Relaxed structures: Hf5SnSb2

In Hf5SnSb2, one Sn atom in 4 was replaced by Al, Ge or In. All runs used one cell of 32 atoms, in which the atoms and the lattice relaxed.

Hf5SnSb2 (C2/c), relaxed in r2SCAN:
{"group": "C2/c", "cell": {"a": 12.388, "b": 11.023, "c": 5.667, "beta": 117.15}, "sites": [["Hf", "4e", 0, 0.4996, 0.75], ["Hf", "8f", 0.0753, 0.2244, 0.5756], ["Hf", "8f", 0.2243, 0.0753, 0.2235], ["Sb", "8f", 0.1654, 0.3346, 0.166], ["Sn", "4e", 0, 0.0002, 0.25]]}

Hf5SnSb2 (C2/c), relaxed in PBEsol:
{"group": "C2/c", "cell": {"a": 12.295, "b": 10.957, "c": 5.597, "beta": 116.99}, "sites": [["Hf", "4e", 0, 0.4995, 0.75], ["Hf", "8f", 0.0755, 0.2244, 0.5756], ["Hf", "8f", 0.2244, 0.0755, 0.2236], ["Sb", "8f", 0.1656, 0.3344, 0.1661], ["Sn", "4e", 0, 0.0001, 0.25]]}

Hf5SnSb2 (C2/c), relaxed in r2SCAN+D3(BJ)-ATM:
{"group": "C2/c", "cell": {"a": 12.348, "b": 10.991, "c": 5.641, "beta": 117.11}, "sites": [["Hf", "4e", 0, 0.4995, 0.75], ["Hf", "8f", 0.0754, 0.2243, 0.5757], ["Hf", "8f", 0.2243, 0.0754, 0.2233], ["Sb", "8f", 0.1654, 0.3346, 0.1661], ["Sn", "4e", 0, 0.0002, 0.25]]}

Hf5SnSb2 (C2/c), relaxed in HSE06:
{"group": "C2/c", "cell": {"a": 12.388, "b": 11.011, "c": 5.688, "beta": 117.28}, "sites": [["Hf", "4e", 0, 0.4997, 0.75], ["Hf", "8f", 0.075, 0.2242, 0.5752], ["Hf", "8f", 0.2242, 0.075, 0.2235], ["Sb", "8f", 0.1654, 0.3346, 0.1659], ["Sn", "4e", 0, 0.0002, 0.25]]}

Al substituting for Sn in Hf5SnSb2 (C2/c), 1 in 4, relaxed in r2SCAN:
32
Lattice="5.5062 -5.508 2.8131 5.5062 5.508 -2.8131 0 -0.0048 11.2429" pbc="T T T"
Sn 5.506 5.506 -1.336
Hf 2.465 0.832 0.007
Sb 7.317 1.814 -0.009
Hf 4.678 3.08 0.059
Hf 5.509 -0.007 1.404
Hf 4.669 -3.046 2.822
Sb 7.325 -1.82 2.805
Sb 3.703 1.808 2.811
Hf 6.347 3.08 2.757
Hf 2.427 -0.833 2.868
Hf 8.586 0.83 2.865
Al 0.002 -0.002 4.216
Hf 5.517 -0.002 4.216
Sb 3.703 -1.811 5.621
Hf 8.586 -0.833 5.567
Hf 2.427 0.83 5.564
Sb 7.325 1.816 5.627
Hf 4.669 3.043 5.61
Hf 6.347 -3.083 5.676
Hf 5.509 0.004 7.028
Hf 4.678 -3.083 8.373
Sb 7.317 -1.817 8.442
Hf 2.465 -0.836 8.425
Hf 8.548 0.829 8.43
Sb 3.679 1.82 8.428
Hf 6.331 3.038 8.432
Sn 5.506 -5.51 9.768
Sn 0.001 -0.004 9.837
Hf 5.49 -0.004 9.837
Hf 6.331 -3.047 11.243
Sb 3.679 -1.828 11.247
Hf 8.548 -0.837 11.245

Al substituting for Sn in Hf5SnSb2 (C2/c), 1 in 4, relaxed in PBEsol:
32
Lattice="5.4744 -5.475 2.7755 5.4744 5.475 -2.7755 0 -0.0015 11.0992" pbc="T T T"
Sn 5.473 5.473 -1.319
Hf 2.449 0.83 0.009
Sb 7.277 1.805 -0.006
Hf 4.649 3.06 0.056
Hf 5.474 -0.007 1.386
Hf 6.311 3.062 2.729
Hf 4.64 -3.028 2.784
Sb 7.284 -1.81 2.768
Hf 2.415 -0.83 2.827
Hf 8.535 0.828 2.825
Sb 3.679 1.8 2.776
Al 0.002 -0.001 4.162
Hf 5.485 -0.001 4.162
Sb 3.679 -1.802 5.548
Hf 8.535 -0.829 5.5
Hf 2.415 0.829 5.498
Hf 4.64 3.027 5.541
Hf 6.311 -3.063 5.596
Sb 7.284 1.809 5.556
Hf 5.474 0.006 6.939
Hf 4.649 -3.061 8.268
Sb 7.277 -1.806 8.33
Hf 2.449 -0.831 8.316
Hf 8.499 0.829 8.322
Sb 3.656 1.813 8.324
Hf 6.297 3.023 8.328
Sn 5.473 -5.474 9.643
Sn 0.001 -0.001 9.712
Hf 5.463 -0.001 9.712
Hf 6.297 -3.026 11.096
Sb 3.656 -1.815 11.1
Hf 8.499 -0.831 11.102

Al substituting for Sn in Hf5SnSb2 (C2/c), 1 in 4, relaxed in r2SCAN+D3(BJ)-ATM:
32
Lattice="5.4906 -5.4907 2.797 5.4906 5.4907 -2.797 0 0.0019 11.1916" pbc="T T T"
Sn 5.49 5.49 -1.327
Hf 2.457 0.831 0.009
Sb 7.297 1.809 -0.005
Hf 4.664 3.071 0.061
Hf 5.489 -0.007 1.397
Hf 4.655 -3.037 2.804
Sb 7.304 -1.813 2.79
Sb 3.693 1.805 2.801
Hf 6.33 3.073 2.75
Hf 2.42 -0.83 2.853
Hf 8.562 0.83 2.851
Al 0.002 0.001 4.197
Hf 5.504 0.001 4.197
Hf 8.562 -0.829 5.543
Hf 2.42 0.832 5.541
Hf 6.33 -3.072 5.643
Sb 3.693 -1.803 5.593
Sb 7.304 1.814 5.603
Hf 4.655 3.038 5.589
Hf 5.489 0.008 6.996
Hf 4.664 -3.069 8.332
Sb 7.297 -1.807 8.398
Hf 2.457 -0.83 8.385
Hf 8.525 0.833 8.392
Sb 3.668 1.819 8.393
Hf 6.314 3.035 8.398
Sn 5.49 -5.488 9.72
Sn 0.002 0.002 9.793
Hf 5.479 0.002 9.793
Hf 6.314 -3.032 11.187
Sb 3.668 -1.816 11.192
Hf 8.525 -0.829 11.193

Al substituting for Sn in Hf5SnSb2 (C2/c), 1 in 4, relaxed in HSE06:
32
Lattice="5.4996 -5.5001 2.8245 5.4996 5.5001 -2.8245 0 -0.0024 11.2933" pbc="T T T"
Hf 2.464 0.829 0.004
Sb 7.307 1.81 -0.009
Hf 4.675 3.074 0.061
Hf 5.501 -0.008 1.41
Sn 0 0.001 1.481
Hf 4.665 -3.039 2.829
Sb 7.316 -1.817 2.816
Sb 3.7 1.804 2.825
Hf 6.338 3.072 2.769
Hf 2.425 -0.83 2.882
Hf 8.573 0.828 2.879
Al 0.001 -0.001 4.235
Hf 5.513 -0.001 4.235
Sb 3.7 -1.806 5.645
Hf 8.573 -0.829 5.591
Hf 2.425 0.828 5.588
Hf 4.665 3.038 5.641
Hf 6.338 -3.074 5.701
Sb 7.316 1.815 5.654
Sn 0 -0.003 6.989
Hf 5.501 0.006 7.06
Hf 4.675 -3.076 8.409
Sb 7.307 -1.812 8.479
Hf 2.464 -0.831 8.466
Hf 8.537 0.827 8.469
Sb 3.674 1.82 8.466
Hf 6.321 3.036 8.471
Sn 0.002 -0.002 9.882
Hf 5.481 -0.002 9.882
Hf 6.321 -3.04 11.292
Sb 3.674 -1.824 11.297
Hf 8.537 -0.831 11.294

Ge substituting for Sn in Hf5SnSb2 (C2/c), 1 in 4, relaxed in r2SCAN:
32
Lattice="5.4959 -5.4947 2.8087 5.4959 5.4947 -2.8087 0 0.007 11.2486" pbc="T T T"
Hf 2.467 0.834 0.016
Sb 7.306 1.819 0.001
Hf 4.679 3.095 0.067
Sn 0 0.001 1.437
Hf 5.492 -0.003 1.407
Hf 4.662 -3.027 2.828
Sb 7.316 -1.811 2.808
Sb 3.69 1.813 2.817
Hf 6.325 3.092 2.768
Hf 2.404 -0.817 2.868
Hf 8.589 0.825 2.869
Ge 0.005 0.003 4.218
Hf 5.508 0.003 4.218
Sb 3.69 -1.808 5.619
Hf 8.589 -0.82 5.567
Hf 2.404 0.822 5.568
Sb 7.316 1.817 5.629
Hf 4.662 3.032 5.609
Hf 6.325 -3.087 5.669
Sn 0 0.004 6.999
Hf 5.492 0.008 7.029
Hf 4.679 -3.09 8.369
Sb 7.306 -1.813 8.436
Hf 2.467 -0.828 8.42
Hf 8.524 0.832 8.421
Sb 3.669 1.825 8.436
Hf 6.316 3.036 8.451
Hf 5.491 0.006 9.842
Sn 10.99 0.006 9.842
Hf 6.316 -3.024 11.234
Sb 3.669 -1.813 11.249
Hf 8.524 -0.82 11.264

Ge substituting for Sn in Hf5SnSb2 (C2/c), 1 in 4, relaxed in PBEsol:
32
Lattice="5.4644 -5.4644 2.7766 5.4644 5.4644 -2.7766 0 0.0006 11.1076" pbc="T T T"
Hf 2.454 0.831 0.016
Sb 7.266 1.81 -0.002
Hf 4.65 3.079 0.061
Sn 0 0.001 1.42
Hf 5.464 -0.004 1.39
Hf 6.291 3.074 2.73
Hf 4.633 -3.011 2.795
Sb 7.275 -1.805 2.775
Hf 2.39 -0.815 2.831
Hf 8.54 0.82 2.831
Sb 3.668 1.803 2.779
Ge 0.004 0 4.165
Hf 5.472 0 4.165
Hf 8.54 -0.82 5.499
Hf 2.39 0.816 5.499
Hf 4.633 3.011 5.536
Hf 6.291 -3.073 5.601
Sb 3.668 -1.802 5.552
Sb 7.275 1.805 5.555
Sn 0 -0.001 6.911
Hf 5.464 0.004 6.941
Hf 4.65 -3.078 8.27
Sb 7.266 -1.809 8.333
Hf 2.454 -0.831 8.315
Hf 8.476 0.825 8.316
Sb 3.647 1.812 8.328
Hf 6.283 3.014 8.342
Sn -0.001 0.001 9.719
Hf 5.456 0.001 9.719
Hf 6.283 -3.012 11.097
Sb 3.647 -1.811 11.111
Hf 8.476 -0.824 11.123

Ge substituting for Sn in Hf5SnSb2 (C2/c), 1 in 4, relaxed in r2SCAN+D3(BJ)-ATM:
32
Lattice="5.4799 -5.4801 2.8008 5.4799 5.4801 -2.8008 0 0 11.2033" pbc="T T T"
Hf 2.46 0.831 0.015
Sb 7.285 1.814 -0.004
Hf 4.664 3.086 0.061
Sn 0 0.001 1.432
Hf 5.48 -0.003 1.402
Hf 4.647 -3.021 2.82
Sb 7.294 -1.809 2.8
Sb 3.68 1.807 2.803
Hf 6.308 3.081 2.753
Hf 2.398 -0.816 2.856
Hf 8.564 0.821 2.856
Ge 0.004 0 4.201
Hf 5.487 0 4.201
Hf 8.564 -0.821 5.546
Hf 2.398 0.816 5.546
Hf 6.308 -3.081 5.65
Sb 3.68 -1.807 5.6
Sb 7.294 1.809 5.603
Hf 4.647 3.021 5.583
Sn 0 -0.001 6.971
Hf 5.48 0.003 7.001
Hf 4.664 -3.086 8.341
Sb 7.285 -1.814 8.406
Hf 2.46 -0.831 8.388
Hf 8.5 0.825 8.387
Sb 3.66 1.815 8.399
Hf 6.3 3.023 8.412
Hf 5.471 0 9.803
Sn 10.958 0 9.803
Hf 6.3 -3.023 11.194
Sb 3.66 -1.815 11.207
Hf 8.5 -0.825 11.219

Ge substituting for Sn in Hf5SnSb2 (C2/c), 1 in 4, relaxed in HSE06:
32
Lattice="5.4895 -5.4874 2.8212 5.4895 5.4874 -2.8212 0 0.0074 11.2995" pbc="T T T"
Hf 2.464 0.83 0.012
Sb 7.297 1.816 0
Hf 4.676 3.09 0.065
Hf 5.486 -0.004 1.413
Hf 4.66 -3.021 2.837
Sb 7.308 -1.808 2.821
Sb 3.687 1.81 2.83
Hf 6.316 3.084 2.781
Hf 2.403 -0.813 2.879
Hf 8.577 0.822 2.881
Ge 0.006 0.003 4.237
Hf 5.503 0.003 4.237
Sn 5.489 5.49 4.21
Sn 5.489 -5.484 4.264
Sb 3.687 -1.804 5.645
Hf 8.577 -0.816 5.593
Hf 2.403 0.818 5.596
Hf 4.66 3.027 5.637
Hf 6.316 -3.078 5.693
Sb 7.308 1.814 5.654
Hf 5.486 0.01 7.061
Hf 4.676 -3.084 8.409
Sb 7.297 -1.811 8.475
Hf 2.464 -0.824 8.462
Hf 8.515 0.828 8.459
Sb 3.664 1.823 8.473
Hf 6.305 3.034 8.49
Hf 5.482 0.006 9.887
Sn 10.976 0.006 9.887
Hf 6.305 -3.021 11.284
Sb 3.664 -1.81 11.301
Hf 8.515 -0.815 11.315

In substituting for Sn in Hf5SnSb2 (C2/c), 1 in 4, relaxed in r2SCAN:
32
Lattice="5.5155 -5.5132 2.8261 5.5155 5.5132 -2.8261 0 0.0053 11.3148" pbc="T T T"
Sn 5.513 5.511 -1.388
Hf 2.469 0.831 0.003
Sb 7.338 1.823 0.008
Hf 4.679 3.031 0.003
Hf 5.511 0 1.413
Hf 4.684 -3.046 2.821
Sb 7.339 -1.82 2.829
Hf 2.481 -0.834 2.825
Hf 8.551 0.836 2.823
Sb 3.692 1.824 2.831
Hf 6.349 3.038 2.839
In 0 0.002 4.243
Hf 5.516 0.002 4.243
Hf 6.349 -3.034 5.647
Sb 3.692 -1.82 5.655
Hf 8.551 -0.832 5.663
Hf 2.481 0.838 5.661
Sb 7.339 1.824 5.658
Hf 4.684 3.05 5.666
Hf 5.511 0.004 7.073
Hf 4.679 -3.028 8.483
Sb 7.338 -1.82 8.478
Hf 2.469 -0.827 8.483
Hf 8.561 0.836 8.495
Sb 3.693 1.827 8.492
Hf 6.349 3.046 8.489
Sn 5.513 -5.507 9.874
Sn 0.005 0.005 9.9
Hf 5.523 0.005 9.9
Hf 6.349 -3.037 11.312
Sb 3.693 -1.818 11.309
Hf 8.561 -0.827 11.306

In substituting for Sn in Hf5SnSb2 (C2/c), 1 in 4, relaxed in PBEsol:
32
Lattice="5.4835 -5.4828 2.7927 5.4835 5.4828 -2.7927 0 -0.0002 11.1705" pbc="T T T"
Sn 5.482 5.479 -1.372
Hf 2.454 0.828 0.002
Sb 7.297 1.815 0.003
Hf 4.65 3.015 0
Hf 5.483 -0.001 1.395
Hf 4.655 -3.031 2.79
Sb 7.298 -1.813 2.794
Hf 2.467 -0.833 2.79
Hf 8.503 0.831 2.786
Sb 3.669 1.814 2.792
Hf 6.314 3.02 2.801
In 0 0 4.189
Hf 5.481 0 4.189
Hf 6.314 -3.02 5.577
Sb 3.669 -1.814 5.586
Hf 8.503 -0.831 5.592
Hf 2.467 0.833 5.588
Sb 7.298 1.813 5.584
Hf 4.655 3.031 5.588
Hf 5.483 0 6.982
Hf 4.65 -3.015 8.378
Sb 7.297 -1.815 8.375
Hf 2.454 -0.828 8.376
Hf 8.511 0.829 8.384
Sb 3.67 1.814 8.38
Hf 6.314 3.025 8.378
Sn 5.482 -5.479 9.75
Sn 0.003 0 9.774
Hf 5.487 0 9.774
Hf 6.314 -3.026 11.17
Sb 3.67 -1.814 11.168
Hf 8.511 -0.829 11.164

In substituting for Sn in Hf5SnSb2 (C2/c), 1 in 4, relaxed in r2SCAN+D3(BJ)-ATM:
32
Lattice="5.4988 -5.4989 2.819 5.4988 5.4989 -2.819 0 -0.0027 11.2709" pbc="T T T"
Sn 5.498 5.495 -1.387
Hf 2.461 0.829 0.001
Sb 7.315 1.819 0.003
Hf 4.664 3.024 -0.002
Hf 5.5 -0.001 1.408
Hf 4.669 -3.039 2.815
Sb 7.316 -1.817 2.821
Hf 2.473 -0.834 2.816
Hf 8.526 0.832 2.811
Sb 3.681 1.817 2.815
Hf 6.331 3.028 2.823
Hf 5.494 -0.001 4.227
In 10.996 -0.001 4.227
Hf 6.331 -3.03 5.63
Sb 3.681 -1.819 5.638
Hf 8.526 -0.834 5.642
Hf 2.473 0.832 5.638
Sb 7.316 1.815 5.632
Hf 4.669 3.037 5.638
Hf 5.5 -0.001 7.045
Sb 7.315 -1.821 8.45
Hf 4.664 -3.026 8.455
Hf 2.461 -0.831 8.452
Hf 8.535 0.828 8.461
Sb 3.682 1.816 8.455
Hf 6.331 3.032 8.451
Sn 5.498 -5.497 9.84
Sn 0.004 -0.002 9.862
Hf 5.501 -0.002 9.862
Hf 6.331 -3.037 11.273
Sb 3.682 -1.82 11.269
Hf 8.535 -0.833 11.263

In substituting for Sn in Hf5SnSb2 (C2/c), 1 in 4, relaxed in HSE06:
32
Lattice="5.5093 -5.5051 2.8404 5.5093 5.5051 -2.8404 0 0.0048 11.371" pbc="T T T"
Sn 5.508 5.502 -1.396
Hf 2.466 0.827 0.002
Sb 7.329 1.82 0.008
Hf 4.676 3.025 0.003
Hf 5.507 0 1.421
Hf 4.681 -3.042 2.834
Sb 7.329 -1.817 2.845
Hf 2.478 -0.831 2.841
Hf 8.541 0.832 2.835
Sb 3.688 1.82 2.844
Hf 6.339 3.032 2.854
Hf 5.506 0.002 4.264
In 11.017 0.002 4.264
Hf 6.339 -3.028 5.675
Sb 3.688 -1.817 5.685
Hf 8.541 -0.828 5.693
Hf 2.478 0.835 5.687
Sb 7.329 1.821 5.683
Hf 4.681 3.045 5.694
Hf 5.507 0.003 7.108
Hf 4.676 -3.022 8.526
Sb 7.329 -1.816 8.52
Hf 2.466 -0.823 8.527
Hf 8.553 0.832 8.537
Sb 3.69 1.823 8.533
Hf 6.341 3.041 8.531
Sn 5.508 -5.499 9.924
Sn 0.005 0.004 9.95
Hf 5.516 0.004 9.95
Hf 6.341 -3.033 11.369
Sb 3.69 -1.815 11.366
Hf 8.553 -0.824 11.362
